Relaxed surfaces of InSiS3 (R-3)

Miller indices refer to the conventional cell with roughly a = 6.2 Å, c = 19.6 Å. A slab's termination, or an adsorbate's site, needn't be the most stable one. Unless it was free, the lattice is the bulk crystal's, which may come from another functional.

A (02-21) slab (10 In, 30 S and 10 Si atoms), relaxed in r2SCAN+rVV10:
50
Lattice="6.2112 0 0 -3.1056 13.1335 0 0 0 28.9967" pbc="T T F"
S 1.888 4.803 7.105
S -1.835 7.997 7.504
In 0.029 6.348 7.765
S 5.035 4.379 8.909
Si 3.01 5.077 8.891
Si 3.256 7.308 9.178
S 1.231 7.971 9.362
S -1.248 11.05 9.763
S 4.328 1.082 10.178
In 3.104 12.585 10.449
S 2.03 4.339 10.677
In 0.003 5.9 11.005
S 4.229 7.541 11.101
S 1.905 10.616 11.608
Si -0.131 11.29 11.56
Si 3.225 0.386 11.858
S 1.197 1.038 12.086
S 5.157 4.014 12.518
In 3.115 5.706 12.707
S 1.053 7.365 12.943
S -1.113 10.533 13.338
In 3.102 12.131 13.706
S 4.222 0.65 13.766
S 2.058 3.806 14.282
Si -0.009 4.345 14.355
Si 0.009 6.585 14.642
S 4.153 7.125 14.714
S 1.989 10.28 15.23
In 0.003 11.933 15.29
S 1.113 0.397 15.658
S 5.159 3.565 16.053
In 3.096 5.224 16.29
S 1.054 6.916 16.479
S -1.197 9.892 16.911
Si 2.987 10.544 17.139
S 4.306 0.314 17.389
Si -2.975 12.774 17.437
S 1.983 3.389 17.896
In -0.003 5.03 17.992
S 4.181 6.591 18.32
In 0.002 11.479 18.548
S 1.883 9.848 18.819
S -1.857 13.014 19.234
S 4.981 2.96 19.635
Si 2.955 3.623 19.819
Si 3.201 5.853 20.106
S 1.177 6.552 20.088
In -0.029 4.582 21.231
S 1.835 2.933 21.493
S 4.323 6.128 21.891

A (10-11) slab (6 In, 18 S and 6 Si atoms), relaxed in r2SCAN+rVV10:
30
Lattice="6.2112 0 0 -3.1056 6.7478 0 0 0 29.0577" pbc="T T F"
S 1.257 1.037 7.101
S 1.885 4.701 7.976
In 0.032 6.388 7.977
S 4.33 1.753 8.821
Si 0.142 1.065 8.915
Si 3 5.647 9.524
S -1.175 5.038 9.822
S 1.112 2.038 10.591
In 3.095 0.482 11.138
S 2.021 5.665 11.457
S 4.151 2.581 12.355
In 0.004 0.967 12.779
S -1.06 6.076 13.27
S 1.049 3.047 14.089
Si 3.114 2.517 14.225
Si 3.097 0.341 14.832
S 2.057 6.56 14.968
S 4.165 3.53 15.788
In -0.004 1.892 16.279
S 2.06 0.278 16.702
S 1.084 3.941 17.6
In 3.116 2.377 17.92
S 5.099 0.821 18.467
S -1.931 4.569 19.235
Si 0.105 3.96 19.533
Si -0.142 1.794 20.143
S 1.881 1.106 20.236
In 3.074 3.219 21.08
S 1.221 4.905 21.082
S 4.954 1.822 21.957

A (01-12) slab (6 In, 18 S and 6 Si atoms), relaxed in r2SCAN+rVV10:
30
Lattice="6.2112 0 0 0 7.4282 0 0 0 28.5118" pbc="T T F"
S 4.964 1.693 7.124
In 3.095 2.891 8.294
S 1.902 0.638 8.642
S 1.222 4.519 8.663
Si 6.088 1.284 8.884
Si 0.114 3.255 9.967
S 5.122 7.373 10.283
S 4.294 3.783 10.393
In 3.104 1.304 11.153
S 1.099 2.79 11.84
S 2.048 6.428 11.885
In 6.21 0.499 12.67
S 4.156 1.971 13.493
S 5.163 5.595 13.455
Si 3.095 6.073 13.717
Si 3.116 0.631 14.795
S 2.055 4.732 15.019
S 1.049 1.109 15.057
In 0.001 6.204 15.842
S 4.164 0.276 16.627
S 5.112 3.914 16.672
In 3.107 5.4 17.359
S 1.918 2.92 18.119
S 1.09 6.759 18.229
Si 6.097 3.449 18.545
Si 0.124 5.419 19.628
S 4.989 2.185 19.849
S 4.309 6.066 19.869
In 3.116 3.813 20.218
S 1.247 5.011 21.388

A (20-25) slab (12 In, 36 S and 12 Si atoms), relaxed in r2SCAN+rVV10:
60
Lattice="6.2112 0 0 -3.1056 15.8002 0 0 0 30.268" pbc="T T F"
S 1.27 0.369 7.146
In 0.038 15.107 8.417
S 4.344 1.58 8.563
Si 0.149 0.938 8.863
S 1.888 13.499 8.943
S 1.252 9.682 9.316
S 1.118 2.396 10.135
Si 3.009 14.874 10.121
In 3.123 8.633 10.604
S -1.165 14.392 10.59
S -1.89 10.91 10.717
Si 0.136 10.291 11.023
In 3.115 1.105 11.14
S -1.228 7.043 11.145
S 4.165 3.474 11.626
S 2.029 15.506 11.947
Si -0.111 8.44 12.302
S 1.107 11.758 12.29
In 0.013 2.07 12.551
S 1.918 7.946 12.783
S 1.055 4.46 13.111
In 3.098 10.473 13.308
Si 3.123 4.013 13.415
S 2.058 0.679 13.527
S -2.059 12.851 13.792
S -1.09 9.088 14.121
S 4.168 5.472 14.576
Si 3.101 2.143 14.685
In 0.004 11.452 14.71
S 5.166 1.684 14.992
S 1.045 13.846 15.276
In -0.004 4.079 15.558
Si 3.11 13.387 15.583
S 2.043 10.058 15.692
S 1.09 6.442 16.147
S 2.059 2.68 16.476
S -2.058 14.852 16.741
Si 3.088 11.518 16.853
In 3.113 5.057 16.96
S -1.055 11.07 17.157
S 4.293 7.585 17.485
In -0.013 13.461 17.717
S 5.104 3.773 17.978
Si 0.111 7.091 17.966
S 4.182 0.025 18.321
S 2.046 12.056 18.642
S 1.228 8.487 19.123
In 3.096 14.425 19.128
Si -0.136 5.239 19.245
S 1.89 4.621 19.551
S 1.165 1.139 19.678
In 3.089 6.897 19.664
Si 3.202 0.656 20.147
S -1.118 13.135 20.133
S 4.959 5.848 20.952
S 4.323 2.032 21.325
Si -0.149 14.593 21.405
S 1.867 13.951 21.705
In -0.038 0.424 21.851
S -1.27 15.161 23.122

A (02-27) slab (12 In, 36 S and 12 Si atoms), relaxed in r2SCAN+rVV10:
60
Lattice="6.2112 0 0 3.1056 18.0778 0 0 0 28.9205" pbc="T T F"
S 4.946 14.104 7.156
S 8.088 12.685 8.351
In 3.079 14.956 8.589
Si 6.069 13.261 8.754
S 1.835 3.273 9.062
S 7.426 16.44 9.359
S 5.104 11.609 9.765
S 4.984 1.861 10.251
Si 6.313 14.89 10.302
In 6.176 4.128 10.5
Si 2.958 2.425 10.656
S 4.283 15.299 10.848
In 3.098 12.704 10.955
S 2.055 10.279 11.055
S 4.311 5.608 11.29
S 1.997 0.765 11.661
S 7.301 13.96 11.992
Si 3.199 4.045 12.215
In 6.207 11.527 12.202
S 5.173 9.078 12.348
Si 3.108 9.472 12.733
In 6.191 1.853 12.848
S 1.165 4.442 12.758
S 8.247 17.509 12.958
S 4.157 12.745 13.383
S 2.074 7.835 13.635
S 4.187 3.107 13.899
In 3.091 0.682 14.108
Si 3.123 11.108 14.291
S 5.158 16.298 14.257
Si 3.088 16.685 14.629
S 7.264 11.495 14.664
In 6.226 9.034 14.813
S 5.13 6.608 15.022
S 1.031 1.88 15.286
S 8.266 15.048 15.538
S 4.176 10.284 15.962
In 3.126 7.862 16.072
Si 6.209 0.243 16.187
S 1.941 5.274 16.163
S 4.144 0.638 16.573
Si 6.118 5.67 16.706
In 6.216 16.266 16.718
S 5.121 13.834 16.928
S 7.32 8.95 17.259
S 5.006 4.107 17.631
S 4.156 17.514 17.865
In 3.114 15.089 17.966
S 8.139 12.494 18.072
Si 6.358 7.291 18.264
In 3.141 5.588 18.42
Si 6.11 12.904 18.618
S 4.333 7.855 18.669
S 7.318 16.184 19.156
S 4.997 11.354 19.561
S 1.27 6.442 19.858
Si 6.354 14.532 20.166
In 3.132 12.838 20.331
S 4.334 15.108 20.57
S 7.476 13.689 21.764

A (10-14) slab (6 In, 18 S and 6 Si atoms), relaxed in r2SCAN+rVV10:
30
Lattice="6.2112 0 0 0 9.6829 0 0 0 26.4605" pbc="T T F"
S 1.259 9.418 7.144
S 4.329 1.241 8.242
In 3.125 8.677 8.637
Si 0.139 0.691 8.68
S 4.983 7.243 9.516
S 1.109 2.409 9.571
Si 6.106 8.856 10.34
In 3.115 1.402 10.844
S 4.163 3.821 10.779
S 1.924 8.485 10.914
S 5.125 0.221 11.961
In 0.011 2.661 11.998
S 1.052 5.12 11.994
Si 3.119 4.752 12.4
S 4.159 6.44 13.199
S 2.052 1.528 13.261
Si 3.092 3.217 14.061
S 5.159 2.848 14.466
In 6.2 5.308 14.462
S 1.086 7.748 14.499
S 4.287 9.167 15.547
In 3.097 6.566 15.616
S 2.048 4.148 15.681
Si 0.105 8.795 16.121
S 1.228 0.726 16.945
S 5.102 5.559 16.89
Si 6.073 7.278 17.781
In 3.086 8.975 17.824
S 1.882 6.728 18.218
S 4.953 8.234 19.316

A (01-15) slab (8 In, 24 S and 8 Si atoms), relaxed in r2SCAN+rVV10:
40
Lattice="6.2112 0 0 3.1056 11.0767 0 0 0 28.6324" pbc="T T F"
S 1.833 0.942 7.165
S 8.08 10.398 8.082
Si 6.06 10.893 8.581
In 6.176 1.51 8.73
S 5.094 9.081 9.269
S 4.311 2.831 9.76
S 8.252 7.526 10.308
Si 3.198 1.133 10.402
In 3.085 9.932 10.641
S 1.166 1.426 11.013
S 5.159 6.126 11.356
In 6.19 8.564 11.65
Si 3.095 6.434 11.818
S 7.292 10.987 11.892
S 2.075 4.662 12.433
S 4.14 9.538 13.04
S 5.176 3.217 13.499
Si 3.102 7.766 13.641
In 6.208 5.658 13.769
S 7.243 8.096 14.067
S 2.074 1.766 14.566
In 3.109 4.204 14.864
Si 6.215 2.096 14.992
S 4.14 6.645 15.134
S 5.176 0.324 15.592
S 7.241 5.2 16.2
S 5.131 9.952 16.74
Si 6.222 3.428 16.814
In 3.126 1.298 16.983
S 4.158 3.736 17.276
S 8.15 8.436 17.619
In 3.127 11.007 17.991
Si 6.119 8.729 18.23
S 1.064 2.336 18.324
S 5.005 7.031 18.873
S 4.223 0.781 19.364
In 3.141 8.352 19.902
Si 6.363 10.045 20.052
S 4.342 10.541 20.551
S 7.484 8.92 21.467

A (3-1-24) slab (14 In, 42 S and 14 Si atoms), relaxed in r2SCAN+rVV10:
70
Lattice="7.4282 0 0 -2.2346 15.5911 0 0 0 27.511" pbc="T T F"
S 1.893 13.488 6.666
S -0.296 10.139 7.119
S 6.554 0.412 7.287
S 5.287 7.039 7.968
Si 2.788 14.82 7.98
In 1.455 11.503 8.06
S 3.296 9.795 8.363
Si 5.758 5.13 8.481
S 4.582 3.499 8.588
In 0.029 8.293 8.587
S 1.761 6.419 8.887
In 6.231 1.624 9.544
Si 0.364 4.933 9.484
S 3.994 0.201 9.567
S 1.087 2.953 9.578
S -1.696 15.077 10.28
Si 3.524 9.983 10.429
S 0.982 12.393 10.414
In 3.462 13.693 10.406
S 4.887 11.553 10.964
S 0.148 8.956 11.102
S -0.368 5.483 11.433
Si 1.539 10.58 11.371
S 4.053 8.171 11.483
In 1.801 6.913 11.638
S 5.912 2.164 12.216
In 0.87 3.324 12.232
S 3.215 4.692 12.153
Si -1.3 15.274 12.345
S 2.332 1.26 12.778
S 2.821 14.321 12.884
Si 6.409 0.356 13.261
S -0.817 13.458 13.379
S 1.974 10.843 13.453
In 4.28 12.16 13.458
S 1.179 7.454 14.132
In 3.511 8.752 14.053
S 5.817 10.069 14.058
Si 3.616 4.965 14.25
S 4.97 6.591 14.627
S 0.264 4.061 14.733
Si 1.663 5.638 15.166
In 1.726 1.997 15.279
S 4.113 3.157 15.295
S 6.811 0.629 15.358
In -1.439 13.999 15.873
S 3.738 12.741 16.028
Si -1.177 10.332 16.14
S 0.73 15.43 16.078
S 0.215 11.956 16.409
S 2.903 9.36 16.547
In 4.329 7.219 17.105
S -0.619 8.519 17.097
Si 4.267 10.929 17.082
S 2.059 5.835 17.231
S 1.51 2.369 17.933
S 6.031 5.12 17.944
Si 2.233 0.388 18.027
In 3.794 3.697 17.967
S -1.399 14.494 18.624
S 5.443 1.822 18.923
In 0.333 12.619 18.924
Si 4.267 0.191 19.03
S 4.494 11.117 19.148
Si 5.003 6.092 19.531
In -1.093 9.409 19.451
S 2.503 13.873 19.543
S 3.472 4.909 20.224
S 0.658 10.773 20.392
S 5.897 7.424 20.845

A (11-23) slab (10 In, 30 S and 10 Si atoms), relaxed in r2SCAN+rVV10:
50
Lattice="7.4282 0 0 2.5968 10.4401 0 0 0 28.8717" pbc="T T F"
S 3.862 4.508 6.581
S 4.781 8.133 6.58
S 3.765 0.916 7.093
Si 4.615 6.247 7.292
In 3.893 2.747 8.666
In 5.631 9.673 8.669
Si 4.977 6.158 9.53
S 1.651 3.301 9.915
S 3.386 10.235 9.911
S 2.939 6.669 10.055
S 5.343 4.199 10.278
S 6.236 7.702 10.274
S 4.641 0.703 10.515
Si 1.309 1.524 11.077
In 3.091 4.692 11.735
In 3.994 8.339 11.732
Si 3.289 1.035 12.065
S 7.367 1.87 12.699
S 8.186 5.35 12.782
S 9.054 8.843 12.792
S 3.694 2.739 13.326
S 4.595 6.253 13.321
S 5.442 9.775 13.32
Si 8.674 7.08 13.947
In 1.358 3.312 14.432
In 3.111 10.357 14.439
Si 3.223 6.59 14.925
S 5.607 0.491 15.546
S 6.455 3.895 15.552
S 7.303 7.416 15.551
S 2.844 4.827 16.08
S 3.712 8.32 16.089
S 1.933 1.36 16.173
Si 6.012 2.195 16.806
In 7.903 5.331 17.14
In 8.806 8.978 17.137
Si 0.563 1.705 17.795
S 4.659 2.526 18.357
S 5.661 5.968 18.598
S 6.554 9.47 18.594
S 8.958 7.001 18.817
S 1.084 3.435 18.961
S 2.819 10.369 18.957
Si 6.92 7.512 19.342
In 5.407 0.483 20.206
In 6.267 3.997 20.203
Si 7.282 7.423 21.58
S 5.535 2.314 21.779
S 7.116 5.536 22.292
S 8.035 9.161 22.291

A (11-20) slab (8 In, 24 S and 8 Si atoms), relaxed in r2SCAN+rVV10:
40
Lattice="7.4282 0 0 2.2346 9.4215 0 0 0 25.7353" pbc="T T F"
S 4.945 0.771 6.53
S 8.994 6.916 6.517
S 4.09 4.304 6.582
Si 8.628 8.851 6.98
In 5.398 2.968 8.115
In 3.645 6.122 8.113
Si 0.225 0.126 8.732
S 7.748 2.236 8.992
S 4.29 8.496 8.998
S 6.232 5.494 9.175
S 8.492 8.78 10.205
S 4.137 2.262 10.293
S 2.391 5.435 10.304
Si 5.786 5.236 11.199
Si 3.803 4.143 11.286
In 6.547 1.642 11.376
In 3.159 7.804 11.374
S 7.143 3.969 12.308
S 5.449 7.062 12.306
S 1.488 0.82 12.366
S 5.117 0.742 13.427
S 3.343 3.891 13.369
S 9.045 7.07 13.429
Si 1.028 0.568 14.45
In 5.712 3.069 14.36
In 3.907 6.329 14.361
Si 8.708 8.896 14.536
S 0.694 2.449 15.443
S 4.675 8.697 15.432
S 6.002 5.353 15.531
S 8.262 8.638 16.56
S 4.512 2.475 16.743
S 2.776 5.636 16.737
Si 4.606 4.585 17.003
In 6.862 1.742 17.62
In 3.421 8.01 17.622
Si 5.866 5.281 18.756
S 0.741 0.407 19.154
S 7.315 3.94 19.205
S 5.5 7.217 19.219
